Relaxed structures from a DFT study of an O vacancy holding one H in amorphous Ga-Zn oxide (Ga:Zn = 1:1)

They can include metastable forms and reference structures, such as a clean host or a free molecule. Learned potentials proposed many of the starting structures, and made any amorphous part.

A periodic cell (Ga36HO89Zn36, charge -1), relaxed in r2SCAN:
162
Lattice="12.613 0 0 0 12.613 0 0 0 12.613" pbc="T T T"
O 10.341 0.638 0.093
O 4.476 8.728 0.055
O 12.016 10.615 0.063
O 2.556 10.516 0.197
Zn 6.028 6.878 0.466
O 12.551 7.483 0.533
O 8.603 10.909 0.61
O 6.58 1.151 0.78
O 8.481 3.447 0.765
Zn 6.574 3.1 1.027
O 0.809 3.126 1.078
Zn 8.997 5.204 1.105
O 6.903 8.56 1.093
O 3.922 0.216 1.194
Zn 3.954 2.236 1.227
Zn 9.323 1.857 1.313
O 11.088 5.12 1.287
Zn 8.888 8.647 1.345
Zn 0.108 1.336 1.393
Ga 4.432 4.796 1.5
Ga 3.374 9.304 1.487
Ga 11.989 11.042 1.837
O 0.756 12.267 1.931
Ga 5.654 12.582 1.909
O 11.14 2.069 2.304
O 5.834 5.979 2.278
Ga 0.381 7.914 2.253
O 2.869 5.083 2.383
O 8.747 6.683 2.375
O 2.202 8.218 2.446
Ga 8.729 11.483 2.381
Ga 1.841 3.635 2.519
Ga 11.469 3.838 2.541
Zn 2.542 12.41 2.543
O 6.803 11.446 2.749
O 8.662 0.756 2.841
O 10.599 11.728 2.769
O 2.782 2.053 2.858
H 7.116 3.233 2.864
Zn 6.527 9.529 2.895
O 12.272 9.518 2.861
O 4.548 9.659 2.873
O 8.757 9.637 3.026
Ga 7.157 6.692 3.403
O 5.316 0.985 3.549
Zn 10.38 6.371 3.495
O 12.318 6.711 3.508
O 0.393 3.96 3.631
Zn 5.897 4.009 3.555
Zn 10.517 0.809 3.693
O 10.218 4.379 3.865
Zn 7.186 0.888 4.094
O 2.842 11.409 4.145
Zn 2.404 7.764 4.341
Ga 3.888 1.821 4.402
O 6.916 8.251 4.392
Ga 4.135 10.233 4.607
Zn 8.487 4.024 4.701
O 7.007 5.325 4.653
Ga 0.531 5.508 4.676
Ga 12.209 10.064 4.672
Ga 8.922 8.986 4.756
O 4.629 3.488 4.954
O 9.566 7.254 5.012
O 2.195 6.028 5.128
O 12.584 11.797 5.164
O 7.726 2.397 5.336
O 10.497 9.962 5.255
O 0.793 8.843 5.365
O 10.471 1.651 5.467
O 2.653 1.287 5.566
Zn 1.804 12.207 5.607
Zn 10.88 3.544 5.663
O 3.481 8.769 5.671
O 5.522 10.597 5.736
O 7.718 12.425 5.718
Zn 3.35 4.737 5.991
O 12.197 4.865 6.118
Zn 6.065 2.728 6.348
Ga 8.841 1.137 6.398
Zn 6.381 5.745 6.438
Zn 6.516 8.932 6.404
O 8.309 9.634 6.441
Zn 11.714 0.323 6.467
O 9.319 4.595 6.552
Ga 9.288 6.455 6.63
Ga 6.163 12.07 6.629
Ga 1.92 9.327 6.69
O 5.27 1.091 6.855
Ga 9.829 10.558 6.881
O 4.54 5.851 7.217
O 7.628 7 7.181
O 2.101 11.032 7.257
O 9.978 12.326 7.327
O 0.379 1.272 7.431
Zn 2.25 1.801 7.374
O 2.481 3.727 7.382
O 6.516 4.135 7.555
Zn 4.013 7.682 7.565
O 10.772 6.806 7.751
Ga 11.918 5.35 7.854
O 8.513 1.85 8.052
Zn 8.389 3.764 8.13
O 2.218 8.255 8.156
O 5.607 8.619 8.155
O 10.973 9.873 8.159
O 5.968 11.889 8.491
O 3.068 0.606 8.748
Ga 4.891 0.886 8.734
O 11.236 3.876 8.714
Ga 5.079 4.718 8.739
O 0.816 5.83 8.8
Zn 12.323 2.181 8.91
Ga 10.693 8.239 8.931
Ga 2 4.349 9.006
Zn 7.057 7.457 9.029
Ga 2.361 11.554 9.028
Zn 9.234 0.564 9.246
O 4.786 2.843 9.155
Zn 5.521 10.212 9.328
Ga 1.142 7.538 9.485
Zn 11.643 11.23 9.522
O 9.005 7.877 9.655
O 11.15 0.718 9.767
O 6.241 5.794 9.767
O 1.213 2.991 9.946
O 3.457 5.079 9.88
O 8.74 4.26 10.021
O 12.16 8.264 10.076
O 0.883 11.259 10.076
O 3.705 10.711 10.153
Ga 10.546 4.191 10.421
O 10.01 10.838 10.543
O 6.761 9.354 10.696
O 5.038 0.801 10.809
Zn 8.701 9.461 10.831
O 8.17 0.198 10.88
O 2.308 7.558 10.908
Ga 4.604 2.679 10.968
Ga 7.21 4.753 10.969
O 10.972 5.828 11.162
Zn 9.315 6.823 11.348
Zn 3.104 9.238 11.28
Ga 11.49 1.323 11.465
O 11.495 3.135 11.548
Ga 2.921 5.901 11.497
Ga 6.595 0.33 11.734
O 6.14 3.442 11.654
Ga 1.278 3.036 11.829
O 1.27 5.065 11.911
Ga 9.442 11.858 11.947
O 0.62 1.025 12.027
Zn 11.674 8.853 11.982
Zn 0.967 11.61 12.044
Zn 3.919 11.861 11.982
O 3.174 2.777 12.095
O 7.743 6.022 12.225
O 9.765 8.445 12.296
Ga 6.136 9.618 12.409
Ga 12.236 5.739 12.548
O 5.781 11.401 12.518
O 4.382 5.854 12.576

A periodic cell (Ga36HO89Zn36, charge -1), relaxed in HSE06:
162
Lattice="12.613 0 0 0 12.613 0 0 0 12.613" pbc="T T T"
O 10.349 0.64 0.085
O 4.463 8.742 0.053
O 12.018 10.597 0.077
O 2.549 10.517 0.204
Zn 6.063 6.848 0.471
O 12.55 7.47 0.545
O 8.604 10.915 0.605
O 6.544 1.152 0.773
O 8.488 3.441 0.793
Zn 6.59 3.102 1.017
O 0.825 3.114 1.069
Zn 9.013 5.199 1.106
O 6.891 8.557 1.079
O 3.927 0.194 1.213
Zn 3.948 2.213 1.229
Zn 9.336 1.85 1.314
O 11.099 5.107 1.289
Zn 8.872 8.645 1.341
Zn 0.101 1.335 1.384
Ga 4.428 4.807 1.482
Ga 3.371 9.299 1.489
Ga 11.988 11.038 1.844
O 0.744 12.269 1.936
Ga 5.653 12.597 1.931
O 11.145 2.072 2.309
O 5.844 5.963 2.285
Ga 0.381 7.914 2.258
O 2.869 5.075 2.361
O 8.745 6.679 2.38
O 2.197 8.219 2.447
Ga 8.722 11.477 2.375
Ga 1.842 3.634 2.51
Zn 2.529 12.399 2.546
Ga 11.465 3.837 2.551
O 6.797 11.439 2.73
O 8.655 0.745 2.834
O 10.591 11.723 2.76
O 2.785 2.062 2.863
H 7.128 3.237 2.905
Zn 6.517 9.525 2.883
O 12.283 9.52 2.869
O 4.536 9.651 2.878
O 8.755 9.639 3.022
Ga 7.162 6.692 3.41
Zn 10.377 6.368 3.508
O 12.317 6.712 3.51
O 5.32 0.992 3.559
O 0.397 3.966 3.618
Zn 5.883 4.034 3.559
Zn 10.509 0.805 3.683
O 10.217 4.377 3.868
Zn 7.196 0.911 4.101
O 2.846 11.405 4.147
Zn 2.404 7.763 4.347
Ga 3.887 1.83 4.402
O 6.915 8.254 4.38
Ga 4.133 10.232 4.607
Zn 8.474 4.027 4.697
O 7.005 5.337 4.663
Ga 0.531 5.506 4.67
Ga 8.923 8.988 4.748
Ga 12.215 10.058 4.68
O 4.624 3.488 4.96
O 9.558 7.258 5.014
O 2.196 6.017 5.11
O 12.588 11.786 5.173
O 10.503 9.948 5.256
O 7.732 2.401 5.351
O 0.798 8.844 5.375
O 10.464 1.648 5.461
O 2.662 1.276 5.563
Zn 1.811 12.196 5.61
Zn 10.873 3.548 5.665
O 3.481 8.774 5.67
O 5.51 10.614 5.736
O 7.703 12.439 5.729
Zn 3.346 4.742 6.005
O 12.201 4.867 6.112
Zn 6.063 2.732 6.349
Ga 8.845 1.132 6.402
Zn 6.517 8.962 6.396
O 8.312 9.644 6.422
Zn 11.715 0.334 6.455
O 9.321 4.601 6.55
Zn 6.394 5.744 6.456
Ga 9.293 6.456 6.629
Ga 6.15 12.083 6.632
Ga 1.926 9.323 6.695
O 5.269 1.1 6.87
Ga 9.834 10.554 6.871
O 4.545 5.849 7.227
O 7.642 6.999 7.188
O 2.1 11.021 7.266
O 9.98 12.319 7.312
O 0.369 1.293 7.423
Zn 2.241 1.806 7.363
O 2.475 3.732 7.393
O 6.514 4.132 7.565
Zn 4.016 7.679 7.572
O 10.778 6.807 7.743
Ga 11.926 5.355 7.843
O 8.531 1.847 8.052
Zn 8.391 3.757 8.126
O 5.61 8.624 8.142
O 2.215 8.243 8.15
O 10.96 9.873 8.16
O 5.956 11.892 8.489
O 3.063 0.603 8.743
Ga 4.881 0.888 8.739
O 11.246 3.891 8.713
Ga 5.08 4.719 8.745
O 0.818 5.828 8.797
Zn 12.324 2.188 8.913
Ga 10.699 8.238 8.923
Ga 2.002 4.35 9.015
Zn 7.057 7.464 9.024
Ga 2.359 11.555 9.031
O 4.779 2.851 9.162
Zn 9.23 0.568 9.257
Zn 5.517 10.214 9.325
Ga 1.141 7.532 9.481
Zn 11.635 11.233 9.518
O 9.018 7.882 9.651
O 11.148 0.726 9.767
O 6.247 5.794 9.766
O 3.454 5.087 9.883
O 1.212 3 9.957
O 8.748 4.264 10.016
O 12.162 8.259 10.066
O 3.695 10.705 10.149
O 0.878 11.262 10.07
Ga 10.552 4.198 10.413
O 9.996 10.857 10.54
O 6.761 9.345 10.689
O 5.045 0.81 10.802
Zn 8.707 9.462 10.829
O 8.165 0.215 10.895
O 2.303 7.557 10.901
Ga 4.619 2.679 10.971
Ga 7.221 4.754 10.958
O 10.977 5.822 11.175
Zn 9.327 6.829 11.336
Zn 3.091 9.239 11.287
Ga 11.492 1.329 11.459
O 11.483 3.133 11.535
Ga 2.921 5.907 11.495
O 6.147 3.454 11.647
Ga 6.586 0.324 11.735
Ga 1.299 3.032 11.831
O 1.28 5.064 11.921
Ga 9.436 11.869 11.948
O 0.614 1.022 12.024
Zn 11.673 8.836 11.992
Zn 0.947 11.6 12.039
Zn 3.923 11.841 11.999
O 3.189 2.772 12.095
O 7.763 6.01 12.219
O 9.761 8.445 12.295
Ga 6.124 9.607 12.394
O 5.784 11.39 12.486
Ga 12.244 5.729 12.553
O 4.383 5.871 12.572

A periodic cell (Ga36HO89Zn36, charge +1), relaxed in r2SCAN:
162
Lattice="12.613 0 0 0 12.613 0 0 0 12.613" pbc="T T T"
O 4.577 8.862 0.011
O 10.478 0.611 0.146
O 4.188 6.128 0.139
O 2.442 10.354 0.147
Zn 6.13 6.869 0.437
O 0.019 7.399 0.524
O 8.66 10.871 0.59
O 6.059 1.292 0.891
O 8.425 3.383 0.962
O 7.008 8.592 1.012
Zn 3.988 1.821 1.085
O 0.817 3.097 1.099
Zn 8.992 5.148 1.139
Zn 6.497 3.267 1.199
Zn 0.058 1.279 1.347
Zn 9.405 1.838 1.317
O 11.088 5.106 1.318
Zn 8.968 8.643 1.273
O 3.827 12.438 1.265
Ga 3.47 9.435 1.414
Ga 12.021 10.962 1.776
O 0.766 12.212 1.807
Ga 3.797 6.429 1.903
Ga 5.578 12.397 1.989
Ga 0.488 7.795 2.227
O 2.509 7.807 2.325
O 11.187 2.037 2.357
H 4.095 4.228 2.356
O 8.689 6.648 2.361
O 5.547 6.667 2.372
Ga 8.797 11.394 2.374
Ga 1.886 3.42 2.529
Ga 11.525 3.809 2.546
O 3.238 4.73 2.451
Zn 2.453 12.263 2.641
O 6.878 11.358 2.721
O 8.711 0.662 2.772
O 2.931 1.944 2.772
O 0 9.488 2.793
Zn 6.566 9.453 2.829
O 10.678 11.61 2.803
O 4.566 9.708 2.857
O 8.88 9.558 2.986
Zn 10.388 6.336 3.446
Ga 7.109 6.756 3.415
Zn 5.979 3.754 3.516
O 12.374 6.682 3.512
O 0.497 3.95 3.593
O 5.266 0.677 3.677
Zn 10.543 0.725 3.681
O 10.305 4.362 3.886
Zn 7.224 0.843 4.009
O 2.777 11.242 4.203
Ga 3.936 1.725 4.422
O 6.987 8.32 4.418
O 6.944 5.314 4.52
Zn 2.408 7.773 4.495
Ga 12.332 10.019 4.606
Ga 4.216 10.24 4.631
O 7.293 2.659 4.724
Zn 8.533 4.082 4.66
Ga 0.561 5.461 4.691
Ga 8.985 8.919 4.722
O 4.557 3.423 4.939
O 2.282 5.938 4.978
O 9.573 7.162 4.984
O 0.032 11.764 5.076
O 10.659 9.754 5.238
O 10.424 1.612 5.444
O 0.913 8.816 5.368
O 2.577 1.269 5.484
Zn 1.848 12.157 5.65
Zn 10.899 3.489 5.682
O 3.58 8.768 5.707
O 7.719 12.581 5.728
O 5.584 10.639 5.759
Zn 3.398 4.681 5.98
O 12.251 4.799 6.124
Zn 6.063 2.719 6.246
Zn 11.858 0.3 6.39
Zn 6.414 5.7 6.353
Zn 6.606 8.976 6.405
O 8.411 9.652 6.383
Ga 9.069 0.867 6.541
O 9.311 4.511 6.518
Ga 9.315 6.386 6.617
Ga 6.163 12.144 6.63
Ga 2.007 9.339 6.728
O 5.23 1.127 6.848
Ga 10.011 10.394 6.852
O 7.655 6.95 7.141
O 4.583 5.826 7.213
O 10.209 12.168 7.249
Zn 2.278 1.798 7.314
O 2.088 11.038 7.3
O 0.379 1.387 7.357
O 2.577 3.707 7.417
O 6.568 4.09 7.485
Zn 4.115 7.673 7.565
O 10.799 6.733 7.737
Ga 11.971 5.3 7.86
O 8.578 1.738 8.052
Zn 8.398 3.672 8.115
O 2.291 8.214 8.139
O 5.686 8.639 8.146
O 11.034 9.79 8.242
O 6.01 11.953 8.502
O 3.073 0.631 8.729
O 11.227 3.864 8.722
Ga 5.151 4.686 8.689
Ga 4.899 0.921 8.754
O 0.882 5.779 8.783
Zn 12.336 2.188 8.898
Ga 2.057 4.298 9.034
Zn 7.102 7.426 8.985
Ga 10.74 8.133 8.951
Ga 2.352 11.597 9.065
O 4.903 2.849 9.184
Zn 5.584 10.252 9.304
Ga 1.192 7.499 9.442
Zn 9.154 0.599 9.474
Zn 11.591 11.299 9.5
O 9.024 7.861 9.641
O 11.133 0.795 9.755
O 6.274 5.764 9.753
O 1.223 2.972 9.976
O 8.706 4.146 10.025
O 3.519 4.947 9.99
O 12.21 8.16 10.083
O 0.841 11.311 10.066
O 3.714 10.725 10.158
Ga 10.516 4.168 10.418
O 9.796 11.138 10.377
O 6.836 9.435 10.644
Zn 8.787 9.525 10.726
O 4.985 0.847 10.834
O 2.349 7.518 10.857
Ga 4.599 2.761 10.987
Ga 7.206 4.707 10.974
O 8.156 0.521 11.177
O 10.928 5.808 11.17
Zn 3.158 9.176 11.231
Ga 11.525 1.361 11.448
Zn 9.292 6.844 11.359
Ga 2.902 5.872 11.494
O 11.445 3.164 11.609
O 6.077 3.526 11.801
Ga 6.499 0.495 11.855
Ga 1.339 2.991 11.854
Zn 3.946 11.754 11.943
O 0.657 1.051 12.004
O 1.28 5.017 11.958
Zn 11.78 8.771 11.963
Zn 0.946 11.593 12.038
Ga 9.42 11.941 11.996
O 3.224 2.76 12.195
O 7.749 5.979 12.236
O 9.834 8.484 12.207
Ga 6.275 9.694 12.365
Ga 12.211 5.659 12.525
O 5.849 11.461 12.537
O 11.965 10.574 12.607

A periodic cell (Ga36HO89Zn36, charge +1), relaxed in HSE06:
162
Lattice="12.613 0 0 0 12.613 0 0 0 12.613" pbc="T T T"
O 4.567 8.872 0.01
O 11.98 10.554 0.019
O 10.474 0.614 0.136
O 4.182 6.143 0.134
O 2.45 10.368 0.162
Zn 6.144 6.851 0.444
O 0.02 7.386 0.533
O 8.663 10.877 0.59
O 6.063 1.285 0.876
O 8.433 3.383 0.983
O 6.994 8.592 1.004
Zn 3.994 1.829 1.097
O 0.835 3.089 1.089
Zn 9.003 5.146 1.138
Zn 6.507 3.266 1.184
Zn 0.061 1.282 1.342
Zn 9.407 1.833 1.321
O 11.098 5.096 1.318
Zn 8.949 8.651 1.27
O 3.84 12.445 1.273
Ga 3.473 9.43 1.417
Ga 12.03 10.961 1.793
O 0.756 12.221 1.833
Ga 3.799 6.433 1.894
Ga 5.582 12.419 1.998
Ga 0.49 7.795 2.228
H 4.08 4.236 2.349
O 2.509 7.805 2.319
O 11.19 2.041 2.356
O 3.231 4.738 2.433
O 8.684 6.643 2.366
O 5.547 6.66 2.369
Ga 8.794 11.393 2.37
Ga 1.884 3.429 2.521
Ga 11.518 3.808 2.553
Zn 2.455 12.264 2.636
O 6.87 11.361 2.705
O 8.708 0.653 2.775
O 2.927 1.958 2.777
O 0.007 9.483 2.803
Zn 6.559 9.458 2.824
O 10.674 11.607 2.796
O 4.555 9.69 2.865
O 8.874 9.565 2.986
Ga 7.106 6.755 3.415
Zn 5.969 3.755 3.531
Zn 10.385 6.335 3.456
O 12.378 6.683 3.51
O 0.496 3.956 3.58
O 5.27 0.701 3.673
Zn 10.539 0.725 3.67
O 10.302 4.361 3.887
Zn 7.23 0.855 4.021
O 2.79 11.244 4.198
Ga 3.93 1.731 4.421
O 6.988 8.32 4.407
O 6.939 5.324 4.526
Zn 2.407 7.765 4.509
Ga 12.337 10.006 4.617
Ga 4.214 10.235 4.631
O 7.292 2.668 4.731
Zn 8.523 4.096 4.668
Ga 0.558 5.458 4.684
Ga 8.982 8.918 4.714
O 4.546 3.421 4.951
O 2.276 5.929 4.97
O 9.573 7.168 4.987
O 0.039 11.743 5.091
O 10.662 9.742 5.233
O 10.422 1.607 5.442
O 0.918 8.812 5.381
O 2.588 1.254 5.487
Zn 1.857 12.141 5.649
Zn 10.894 3.493 5.681
O 3.579 8.77 5.709
O 7.71 12.592 5.742
O 5.576 10.652 5.753
Zn 3.389 4.683 5.994
O 12.251 4.803 6.117
Zn 6.054 2.723 6.247
Zn 11.86 0.302 6.38
Zn 6.421 5.697 6.367
Zn 6.606 9 6.397
O 8.415 9.658 6.366
Ga 9.076 0.858 6.542
O 9.313 4.518 6.517
Ga 9.323 6.39 6.615
Ga 6.155 12.151 6.634
Ga 2.014 9.332 6.735
Ga 10.015 10.388 6.838
O 5.233 1.131 6.86
O 7.668 6.945 7.142
O 4.587 5.821 7.221
O 10.213 12.158 7.23
Zn 2.267 1.802 7.308
O 2.097 11.025 7.307
O 0.373 1.382 7.363
O 2.554 3.712 7.423
O 6.565 4.086 7.495
Zn 4.116 7.667 7.577
O 10.803 6.735 7.733
Ga 11.976 5.304 7.851
O 8.594 1.739 8.044
Zn 8.397 3.671 8.113
O 2.287 8.202 8.138
O 5.69 8.64 8.136
O 11.02 9.786 8.235
O 5.996 11.952 8.497
O 3.07 0.626 8.727
O 11.238 3.876 8.721
Ga 5.15 4.687 8.696
Ga 4.889 0.921 8.753
O 0.878 5.78 8.783
Zn 12.338 2.19 8.9
Ga 10.743 8.133 8.944
Ga 2.055 4.303 9.042
Zn 7.105 7.426 8.975
Ga 2.351 11.597 9.065
O 4.883 2.857 9.187
Zn 5.581 10.251 9.302
Ga 1.188 7.494 9.441
Zn 9.15 0.633 9.49
Zn 11.582 11.303 9.488
O 9.033 7.863 9.638
O 6.28 5.761 9.75
O 11.126 0.803 9.762
O 1.222 2.981 9.985
O 8.715 4.149 10.024
O 3.511 4.972 9.98
O 12.209 8.161 10.073
O 0.836 11.316 10.057
O 3.703 10.721 10.159
Ga 10.524 4.175 10.412
O 9.807 11.128 10.393
O 6.835 9.435 10.645
Zn 8.787 9.521 10.728
O 5.002 0.85 10.821
O 2.337 7.521 10.857
Ga 4.618 2.747 10.989
Ga 7.215 4.709 10.965
O 8.154 0.51 11.179
O 10.934 5.802 11.181
Zn 3.143 9.18 11.241
Zn 9.303 6.846 11.35
Ga 11.525 1.367 11.45
Ga 2.899 5.879 11.49
O 11.437 3.163 11.599
O 6.087 3.531 11.785
Ga 6.498 0.478 11.851
Ga 1.358 2.985 11.854
O 0.65 1.047 12.003
O 1.288 5.015 11.965
Zn 11.774 8.757 11.971
Zn 0.925 11.585 12.026
Zn 3.949 11.736 11.957
Ga 9.423 11.94 11.995
O 3.237 2.748 12.185
O 7.761 5.972 12.229
O 9.829 8.48 12.211
Ga 6.263 9.688 12.357
Ga 12.218 5.648 12.529
O 5.848 11.453 12.521

A periodic cell (Ga36HO89Zn36, charge +1), relaxed in r2SCAN:
162
Lattice="12.613 0 0 0 12.613 0 0 0 12.613" pbc="T T T"
O 4.5 5.843 0.008
O 4.656 8.858 0.043
O 10.268 0.695 0.083
O 2.5 10.365 0.125
Zn 5.891 7.253 0.375
O 12.591 7.469 0.541
O 8.384 10.995 0.481
O 5.869 1.442 0.937
Zn 3.763 1.817 0.983
O 7.057 8.711 1.043
O 0.798 3.131 1.099
Zn 6.405 3.355 1.113
Zn 9.009 5.227 1.084
O 8.312 3.483 1.168
Zn 9.351 1.938 1.316
O 11.075 5.106 1.276
Zn 9.003 8.53 1.342
Zn 0.167 1.319 1.446
Ga 3.476 9.256 1.446
O 3.684 12.52 1.369
Ga 4.655 5.19 1.784
Ga 11.945 10.998 1.774
O 0.718 12.211 1.938
Ga 5.461 12.48 2.011
Ga 0.478 7.901 2.246
O 11.164 2.07 2.292
O 2.922 5.307 2.299
O 5.707 6.648 2.291
Ga 8.702 11.451 2.31
Ga 1.888 3.872 2.366
O 8.802 6.724 2.358
O 2.293 8.219 2.445
Ga 11.541 3.835 2.529
O 8.619 0.727 2.709
O 3.033 2.425 2.714
O 6.801 11.44 2.712
O 10.555 11.713 2.674
Zn 2.401 11.943 2.685
O 12.337 9.508 2.811
Zn 6.564 9.497 2.864
O 4.601 9.719 2.862
O 8.841 9.64 2.968
H 3.712 2.85 3.268
Ga 7.185 6.786 3.369
Zn 10.454 6.371 3.466
O 12.386 6.716 3.497
Zn 10.458 0.788 3.603
Zn 5.927 3.8 3.615
O 0.488 4.012 3.573
O 5.225 0.765 3.706
O 10.334 4.384 3.882
Zn 7.19 0.83 3.988
Zn 2.539 7.681 4.307
O 2.85 11.194 4.319
O 7.028 8.327 4.422
O 6.996 5.33 4.482
O 7.28 2.695 4.631
Zn 8.585 4.082 4.624
Ga 12.328 9.972 4.636
Ga 0.578 5.513 4.686
Ga 8.983 8.983 4.715
Ga 4.25 10.112 4.654
Ga 4.166 1.486 5.021
O 4.539 3.365 4.987
O 9.595 7.222 4.976
O 2.259 5.983 5.138
O 0.045 11.73 5.071
O 0.917 8.759 5.326
O 10.64 9.798 5.269
O 10.382 1.632 5.373
O 2.473 1.219 5.477
O 7.702 0.017 5.733
Zn 10.976 3.482 5.67
O 3.616 8.649 5.706
Zn 1.848 12.059 5.717
O 5.599 10.585 5.791
Zn 3.382 4.673 5.986
O 12.267 4.831 6.126
Zn 11.866 0.324 6.292
Zn 6.287 2.685 6.306
Zn 6.464 5.71 6.312
Zn 6.647 8.929 6.442
O 8.394 9.724 6.388
Ga 9.103 0.87 6.522
O 9.354 4.535 6.49
O 5.193 1.109 6.63
Ga 9.37 6.41 6.588
Ga 6.18 12.095 6.626
Ga 2.014 9.195 6.69
Ga 10.008 10.411 6.89
O 7.694 6.968 7.112
O 0.168 1.638 7.221
O 4.645 5.796 7.206
O 10.243 12.195 7.24
Zn 2.084 1.828 7.286
O 2.062 10.902 7.302
O 2.608 3.681 7.443
O 6.691 4.103 7.461
Zn 4.17 7.656 7.572
O 10.837 6.764 7.736
Ga 12.008 5.32 7.86
O 8.549 1.779 7.991
Zn 8.545 3.732 8.144
O 2.339 8.153 8.164
O 5.737 8.638 8.21
O 10.985 9.823 8.318
O 5.931 12.035 8.476
O 2.994 0.576 8.584
Ga 5.243 4.64 8.618
O 11.18 3.933 8.735
Ga 4.784 0.912 8.81
O 0.916 5.75 8.824
Zn 12.248 2.227 8.909
Zn 7.152 7.382 8.96
Ga 10.795 8.132 8.979
Ga 2.336 11.518 9.036
O 4.946 2.808 9.085
Ga 2.072 4.266 9.057
Zn 5.593 10.284 9.356
Zn 9.089 0.682 9.457
Ga 1.273 7.456 9.508
Zn 11.535 11.387 9.51
O 9.044 7.888 9.64
O 6.306 5.736 9.712
O 11.079 0.862 9.777
O 1.193 2.931 9.948
O 0.801 11.367 10.033
O 8.731 4.117 10.082
O 3.566 4.756 10.092
O 12.279 8.159 10.098
O 3.708 10.698 10.126
O 9.69 11.283 10.334
Ga 10.543 4.219 10.46
Zn 8.828 9.577 10.66
O 6.887 9.685 10.726
O 4.768 0.927 10.831
Ga 4.452 2.956 10.887
O 2.496 7.431 10.88
Ga 7.21 4.739 10.999
O 7.934 0.649 11.096
O 10.937 5.865 11.182
Zn 3.278 9.126 11.253
Zn 9.293 6.909 11.384
Ga 11.487 1.346 11.503
O 11.535 3.174 11.586
Ga 2.982 5.791 11.619
O 6.09 3.437 11.693
Ga 1.197 3.051 11.832
Ga 6.3 0.729 11.851
O 1.258 5.059 11.931
Ga 9.174 12.093 11.908
Zn 11.778 8.82 11.97
Zn 0.956 11.572 12.004
Zn 3.858 11.693 12.007
O 0.6 1.017 12.073
O 3.119 2.867 12.155
O 7.792 6.008 12.224
O 9.815 8.582 12.216
Ga 12.223 5.749 12.544
Ga 6.623 10.055 12.501
O 11.966 10.626 12.598
O 5.734 11.651 12.604
